Relaxed crystal structures

TiGe3O8 (Cmmm), relaxed in HSE06:
{"group": "Cmmm", "cell": {"a": 6.311, "b": 6.282, "c": 5.778}, "sites": [["Ti", "2a", 0, 0, 0], ["Ge", "2d", 0, 0, 0.5], ["Ge", "4l", 0, 0.5, 0.2521], ["O", "4g", 0.3107, 0, 0], ["O", "4h", 0.3053, 0, 0.5], ["O", "8n", 0, 0.1966, 0.2558]]}

MnGe3O8 (Cmmm), relaxed in HSE06:
{"group": "Cmmm", "cell": {"a": 6.214, "b": 6.227, "c": 5.733}, "sites": [["Mn", "2a", 0, 0, 0], ["Ge", "2d", 0, 0, 0.5], ["Ge", "4l", 0, 0.5, 0.2497], ["O", "4g", 0.3059, 0, 0], ["O", "4h", 0.3064, 0, 0.5], ["O", "8n", 0, 0.1935, 0.2504]]}

PdSn3O8 (Cmmm), relaxed in HSE06:
{"group": "Cmmm", "cell": {"a": 6.619, "b": 6.653, "c": 6.331}, "sites": [["Pd", "2a", 0, 0, 0], ["Sn", "2d", 0, 0, 0.5], ["Sn", "4l", 0, 0.5, 0.2465], ["O", "4g", 0.3, 0, 0], ["O", "4h", 0.3081, 0, 0.5], ["O", "8n", 0, 0.1898, 0.2436]]}

PdO2 (P42/mnm), relaxed in HSE06:
{"group": "P4_2/mnm", "cell": {"a": 4.494, "c": 3.08}, "sites": [["Pd", "2a", 0, 0, 0], ["O", "4f", 0.308, 0.308, 0]]}

PtSn3O8 (Cmmm), relaxed in HSE06:
{"group": "Cmmm", "cell": {"a": 6.631, "b": 6.654, "c": 6.361}, "sites": [["Pt", "2a", 0, 0, 0], ["Sn", "2d", 0, 0, 0.5], ["Sn", "4l", 0, 0.5, 0.2472], ["O", "4g", 0.3016, 0, 0], ["O", "4h", 0.3082, 0, 0.5], ["O", "8n", 0, 0.1899, 0.245]]}

PtGe3O8 (Cmmm), relaxed in HSE06:
{"group": "Cmmm", "cell": {"a": 6.289, "b": 6.261, "c": 5.875}, "sites": [["Pt", "2a", 0, 0, 0], ["Ge", "2d", 0, 0, 0.5], ["Ge", "4l", 0, 0.5, 0.2544], ["O", "4g", 0.3148, 0, 0], ["O", "4h", 0.307, 0, 0.5], ["O", "8n", 0, 0.1967, 0.2621]]}

SnGe3O8 (Cmmm), relaxed in HSE06:
{"group": "Cmmm", "cell": {"a": 6.404, "b": 6.311, "c": 5.9}, "sites": [["Sn", "2a", 0, 0, 0], ["Ge", "2d", 0, 0, 0.5], ["Ge", "4l", 0, 0.5, 0.2568], ["O", "4g", 0.3185, 0, 0], ["O", "4h", 0.3058, 0, 0.5], ["O", "8n", 0, 0.1999, 0.2663]]}

PdGe3O8 (Cmmm), relaxed in HSE06:
{"group": "Cmmm", "cell": {"a": 6.27, "b": 6.258, "c": 5.839}, "sites": [["Pd", "2a", 0, 0, 0], ["Ge", "2d", 0, 0, 0.5], ["Ge", "4l", 0, 0.5, 0.2534], ["O", "4g", 0.3133, 0, 0], ["O", "4h", 0.307, 0, 0.5], ["O", "8n", 0, 0.1963, 0.2604]]}

Pt3GeO8 (P2/m), relaxed in HSE06:
{"group": "P2/m", "cell": {"a": 4.444, "b": 6.136, "c": 4.535, "beta": 89.7}, "sites": [["Ge", "1a", 0, 0, 0], ["Pt", "1b", 0, 0.5, 0], ["Pt", "2l", 0.5, 0.2473, 0.5], ["O", "2m", 0.2807, 0, 0.3195], ["O", "2n", 0.2807, 0.5, 0.3342], ["O", "4o", 0.2064, 0.2395, 0.8309]]}

Pt3SnO8 (P2/m), relaxed in HSE06:
{"group": "P2/m", "cell": {"a": 4.535, "b": 6.309, "c": 4.6, "beta": 89.77}, "sites": [["Sn", "1a", 0, 0, 0], ["Pt", "1b", 0, 0.5, 0], ["Pt", "2l", 0.5, 0.2527, 0.5], ["O", "2m", 0.2928, 0, 0.3359], ["O", "2n", 0.2824, 0.5, 0.335], ["O", "4o", 0.2145, 0.2537, 0.8271]]}

Pt3GeO8 (C2/m), relaxed in HSE06:
{"group": "C2/m", "cell": {"a": 8.873, "b": 6.133, "c": 4.54, "beta": 89.76}, "sites": [["Ge", "2a", 0, 0, 0], ["Pt", "2b", 0, 0.5, 0], ["Pt", "4f", 0.25, 0.25, 0.5], ["O", "4i", 0.1445, 0, 0.3121], ["O", "4i", 0.6363, 0, 0.3413], ["O", "8j", 0.1027, 0.2383, 0.8295]]}

Mn3GeO8 (Cmmm), relaxed in HSE06:
{"group": "Cmmm", "cell": {"a": 6.202, "b": 6.184, "c": 5.724}, "sites": [["Ge", "2a", 0, 0, 0], ["Mn", "2d", 0, 0, 0.5], ["Mn", "4l", 0, 0.5, 0.2503], ["O", "4g", 0.3068, 0, 0], ["O", "4h", 0.3055, 0, 0.5], ["O", "8n", 0, 0.194, 0.2497]]}

Mn3GeO8 (C2/m), relaxed in HSE06:
{"group": "C2/m", "cell": {"a": 8.76, "b": 5.725, "c": 4.38, "beta": 89.82}, "sites": [["Ge", "2a", 0, 0, 0], ["Mn", "2b", 0, 0.5, 0], ["Mn", "4f", 0.25, 0.25, 0.5], ["O", "4i", 0.1532, 0, 0.3076], ["O", "4i", 0.6529, 0, 0.305], ["O", "8j", 0.0971, 0.2495, 0.8061]]}

Mn3GeO8 (Pm), relaxed in HSE06:
{"group": "Pm", "cell": {"a": 9.16, "b": 2.847, "c": 4.58, "beta": 90.05}, "sites": [["Ge", "1a", 0.136, 0, 0.022], ["Mn", "1b", 0.3659, 0.5, 0.5188], ["Mn", "1b", 0.8631, 0.5, 0.9521], ["Mn", "1a", 0.6351, 0, 0.451], ["O", "1a", 0.7742, 0, 0.1537], ["O", "1b", 0.7211, 0.5, 0.6525], ["O", "1b", 0.2238, 0.5, 0.8208], ["O", "1a", 0.2749, 0, 0.3204], ["O", "1a", 0.9635, 0, 0.7768], ["O", "1b", 0.5313, 0.5, 0.2753], ["O", "1b", 0.0318, 0.5, 0.1952], ["O", "1a", 0.4664, 0, 0.6951]]}

Mn3GeO8 (Pmmm), relaxed in HSE06:
{"group": "Pmmm", "cell": {"a": 6.206, "b": 6.188, "c": 2.858}, "sites": [["Ge", "1a", 0, 0, 0], ["Mn", "1f", 0.5, 0.5, 0], ["Mn", "1d", 0.5, 0, 0.5], ["Mn", "1g", 0, 0.5, 0.5], ["O", "2i", 0.3062, 0, 0], ["O", "2k", 0.1944, 0.5, 0], ["O", "2n", 0, 0.1944, 0.5], ["O", "2p", 0.5, 0.3057, 0.5]]}
